Relaxed point defects in Li5Fe5Ni2O12 (Cm)

Each is one defect in a periodic cell, named by the atoms that it adds and removes. Nearby atoms may have rearranged, and its site needn't be the most stable one. Unless it was free, the lattice is the bulk crystal's, which may come from another functional.

One O vacancy (Fe30Li30Ni12O71), relaxed in r2SCAN+U:
143
Lattice="-9.4495 -4.0873 -0.1182 0.5255 -2.0457 11.0692 -3.6846 6.1517 22.0822" pbc="T T T"
O -8.696 -4.074 1.735
O -3.963 -2.055 1.879
Fe -5.777 -2.052 2.711
Fe -1.056 0.012 2.719
Li -7.743 -4.08 3.601
O -7.568 -2.046 3.582
Li -2.982 -2.045 3.639
O -2.896 0.006 3.58
O -5.034 -2.038 4.624
O -0.355 0.019 4.576
Fe -6.872 -2.053 5.446
Fe -2.121 0.01 5.447
O -6.964 -4.093 5.507
O -2.283 -2.048 5.54
Fe -8.833 -4.079 6.332
O -8.68 -1.964 6.349
Fe -4.104 -2.024 6.392
O -3.984 0.011 6.376
Li -5.967 -4.088 7.334
O -5.924 -2.044 7.252
O -1.261 0.006 7.279
Li -1.249 -2.048 7.361
Ni -7.88 -2.045 8.24
O -3.199 -2.039 8.281
Ni -3.173 0.007 8.273
O -7.925 -4.085 8.427
Ni -0.404 -0.002 9.117
O -9.825 -2.072 9.182
Ni -5.053 -2.043 9.2
O -5.126 -0.001 9.2
O -0.371 -2.018 9.297
Fe -6.812 -4.09 10.104
O -6.953 -2.059 10.054
Fe -6.915 0.024 10.093
O -2.186 0.004 10.078
Fe -2.203 -2.046 10.156
Fe -2.205 2.058 10.158
Li -8.864 -1.867 10.93
O -8.751 0.04 10.938
O -4.028 -2.046 10.998
Li -4.188 0.002 10.995
O -4.029 2.051 10.999
Li -6.094 -2.04 11.911
O -6.195 -4.093 11.966
O -1.492 -2.043 12.013
O -6.2 0.014 11.968
O -1.484 2.049 12.018
Li -1.635 0.003 12.078
Fe -8.028 -4.092 12.791
O -8.169 -2.054 12.822
Fe -8.053 0.026 12.799
Fe -3.35 -2.074 12.858
O -3.434 0.004 12.937
Fe -3.341 2.075 12.859
O -9.872 -4.076 13.55
Fe -9.969 -2.043 13.679
O -5.157 -2.041 13.721
O -9.869 0.009 13.659
O -5.149 2.057 13.722
Fe -5.25 0.01 13.752
Li -7.169 -2.048 14.644
Li -11.896 0.014 14.59
O -7.075 0.003 14.597
Li -2.503 0.001 14.725
O -2.345 2.046 14.654
Li -9.093 -4.103 15.518
Li -9.178 0.013 15.547
O -9.24 -2.047 15.6
Li -4.435 -2.039 15.606
Li -4.431 2.06 15.599
O -4.52 0.016 15.675
O -11.203 -0.004 16.488
Fe -6.348 0.007 16.482
Fe -1.613 2.049 16.533
O -6.469 -2.02 16.556
O -1.769 0.005 16.604
O -6.498 2.055 16.553
Fe -8.308 -2.033 17.397
O -8.183 0.019 17.395
Fe -8.323 2.068 17.403
Fe -3.589 0.013 17.462
O -3.453 2.048 17.451
Fe -3.584 4.106 17.458
O -10.138 -2.038 18.239
Li -10.201 0.012 18.343
O -5.411 0.013 18.297
Li -5.472 -2.036 18.404
Li -0.729 0.007 18.432
Li -5.474 2.057 18.405
O -7.401 -2.03 19.302
Ni -7.362 0.014 19.291
O -2.679 0.007 19.348
O -7.41 2.056 19.288
Ni -2.636 2.055 19.346
O -2.678 4.1 19.357
Ni -9.253 -2.039 20.194
O -9.327 0.011 20.206
Ni -9.257 2.052 20.212
Ni -4.531 0.007 20.259
O -4.598 2.051 20.259
Ni -4.531 4.096 20.254
O -11.121 -2.042 21.022
Fe -11.11 0.004 21.105
O -6.402 0.013 21.085
O -11.155 2.075 21.061
O -6.397 4.106 21.087
Fe -6.392 2.059 21.165
Li -8.348 0.017 22.003
O -8.222 2.055 22.01
Li -8.315 4.097 22.007
Li -3.628 2.053 22.051
O -3.499 4.067 22.061
Li -3.618 5.973 22.051
Li -10.268 -2.023 22.913
Li -10.295 2.057 22.927
O -10.406 0.01 22.985
Li -5.527 0.017 22.961
O -5.68 2.053 23.04
Li -5.548 4.092 22.966
Fe -7.535 2.052 23.865
Fe -2.806 4.094 23.925
O -7.641 0.012 23.967
O -2.908 2.051 24.02
O -9.351 2.06 24.737
Fe -9.456 0.023 24.78
Fe -4.73 2.07 24.828
O -4.623 4.103 24.772
O -11.289 0.029 25.619
Li -6.65 0.015 25.714
O -6.55 2.06 25.675
Li -8.671 2.064 26.637
O -8.737 0.009 26.701
O -4.003 2.051 26.748
Li -3.89 4.135 26.67
Fe -10.57 0.038 27.515
Fe -5.823 2.061 27.551
O -12.379 -0.051 28.423
O -7.657 2.064 28.469
O -9.615 0.02 29.328
O -4.894 2.057 29.372
Ni -11.563 0.028 30.316
Ni -6.823 2.061 30.357
O -8.737 2.057 31.275
